Relaxed crystal structures

Ra2P2S6 (P21/c), relaxed in r2SCAN+rVV10:
{"group": "P2_1/n", "cell": {"a": 10.287, "b": 7.435, "c": 6.872, "beta": 91.13}, "sites": [["Ra", "4e", 0.2471, 0.4289, 0.9729], ["P", "4e", 0.058, 0.3782, 0.468], ["S", "4e", 0.2457, 0.4589, 0.4579], ["S", "4e", 0.9858, 0.2804, 0.2135], ["S", "4e", 0.027, 0.2098, 0.6938]]}

Ra2P2S6 (P21/c), relaxed in r2SCAN:
{"group": "P2_1/n", "cell": {"a": 10.34, "b": 7.633, "c": 6.932, "beta": 91.41}, "sites": [["Ra", "4e", 0.2491, 0.4186, 0.9689], ["P", "4e", 0.0587, 0.3825, 0.463], ["S", "4e", 0.2444, 0.4646, 0.4511], ["S", "4e", 0.9835, 0.2907, 0.2103], ["S", "4e", 0.0325, 0.2117, 0.6825]]}

Ra2P2S6 (P-1), no spin, relaxed in r2SCAN+rVV10:
{"group": "P-1", "cell": {"a": 6.845, "b": 6.804, "c": 7.63, "alpha": 87.59, "beta": 63.62, "gamma": 119.73}, "sites": [["Ra", "2i", 0.5253, 0.2423, 0.2432], ["P", "2i", 0.9117, 0.9358, 0.1697], ["S", "2i", 0.0568, 0.7544, 0.2118], ["S", "2i", 0.0251, 0.2317, 0.2555], ["S", "2i", 0.5128, 0.7274, 0.3009]]}

Ra2P2S6 (P-1), relaxed in r2SCAN+rVV10:
{"group": "P-1", "cell": {"a": 6.845, "b": 6.804, "c": 7.63, "alpha": 87.58, "beta": 63.62, "gamma": 119.73}, "sites": [["Ra", "2i", 0.5254, 0.2424, 0.2431], ["P", "2i", 0.9117, 0.9358, 0.1697], ["S", "2i", 0.0569, 0.7545, 0.2118], ["S", "2i", 0.0253, 0.2318, 0.2553], ["S", "2i", 0.5129, 0.7274, 0.3011]]}

Ra2P2S6 (P-3m1), relaxed in r2SCAN+rVV10:
{"group": "P-3m1", "cell": {"a": 6.761, "c": 6.312}, "sites": [["Ra", "2d", "2/3", "1/3", 0.234], ["P", "2c", 0, 0, 0.1767], ["S", "6i", 0.1685, 0.8315, 0.2492]]}

Ra2P2S6 (C2/m), no spin, relaxed in r2SCAN+rVV10:
{"group": "C2/m", "cell": {"a": 11.742, "b": 6.748, "c": 6.339, "beta": 93.58}, "sites": [["Ra", "4i", 0.163, 0, 0.2669], ["P", "4i", 0.4978, 0, 0.3238], ["S", "4i", 0.3353, 0, 0.7375], ["S", "8j", 0.0875, 0.2469, 0.7548]]}

Ba2P2S6 (P-1), relaxed in r2SCAN+rVV10:
{"group": "P-1", "cell": {"a": 6.732, "b": 6.713, "c": 7.547, "alpha": 88.47, "beta": 63.63, "gamma": 119.99}, "sites": [["Ba", "2i", 0.5181, 0.2286, 0.256], ["P", "2i", 0.9116, 0.9269, 0.1697], ["S", "2i", 0.0685, 0.7457, 0.1953], ["S", "2i", 0.0174, 0.2152, 0.2741], ["S", "2i", 0.5076, 0.7129, 0.3013]]}

Ba2P2S6 (P-3m1), relaxed in r2SCAN+rVV10:
{"group": "P-3m1", "cell": {"a": 6.665, "c": 6.254}, "sites": [["Ba", "2d", "2/3", "1/3", 0.226], ["P", "2c", 0, 0, 0.1776], ["S", "6i", 0.1706, 0.8294, 0.2502]]}

Ba2P2S6 (P-1), no spin, relaxed in r2SCAN+rVV10:
{"group": "P-1", "cell": {"a": 6.716, "b": 6.729, "c": 7.395, "alpha": 89.64, "beta": 64.55, "gamma": 119.98}, "sites": [["Ba", "2i", 0.5156, 0.226, 0.2566], ["P", "2i", 0.9047, 0.9197, 0.1698], ["S", "2i", 0.0608, 0.7376, 0.195], ["S", "2i", -0.0099, 0.1941, 0.2979], ["S", "2i", 0.5104, 0.709, 0.2783]]}

Ra2P2S6 (P31m), no spin, relaxed in r2SCAN+rVV10:
{"group": "P31m", "cell": {"a": 11.663, "c": 6.496}, "sites": [["Ra", "3c", 0.3298, 0, 0], ["Ra", "3c", 0.6614, 0, 0.4803], ["P", "1a", 0, 0, 0.1469], ["P", "1a", 0, 0, 0.4918], ["P", "2b", "1/3", "2/3", 0.0095], ["P", "2b", "1/3", "2/3", 0.3547], ["S", "3c", 0.1695, 0, 0.5565], ["S", "3c", 0.8325, 0, 0.0638], ["S", "6d", 0.1632, 0.6651, 0.9429], ["S", "6d", 0.1672, 0.497, 0.4346]]}

Ra2P2S6 (P31m), relaxed in r2SCAN+rVV10:
{"group": "P31m", "cell": {"a": 11.663, "c": 6.496}, "sites": [["Ra", "3c", 0.3298, 0, 0], ["Ra", "3c", 0.6614, 0, 0.4802], ["P", "1a", 0, 0, 0.1469], ["P", "1a", 0, 0, 0.4918], ["P", "2b", "1/3", "2/3", 0.0095], ["P", "2b", "1/3", "2/3", 0.3547], ["S", "3c", 0.1695, 0, 0.5565], ["S", "3c", 0.8325, 0, 0.0638], ["S", "6d", 0.1632, 0.6651, 0.9429], ["S", "6d", 0.1672, 0.497, 0.4346]]}
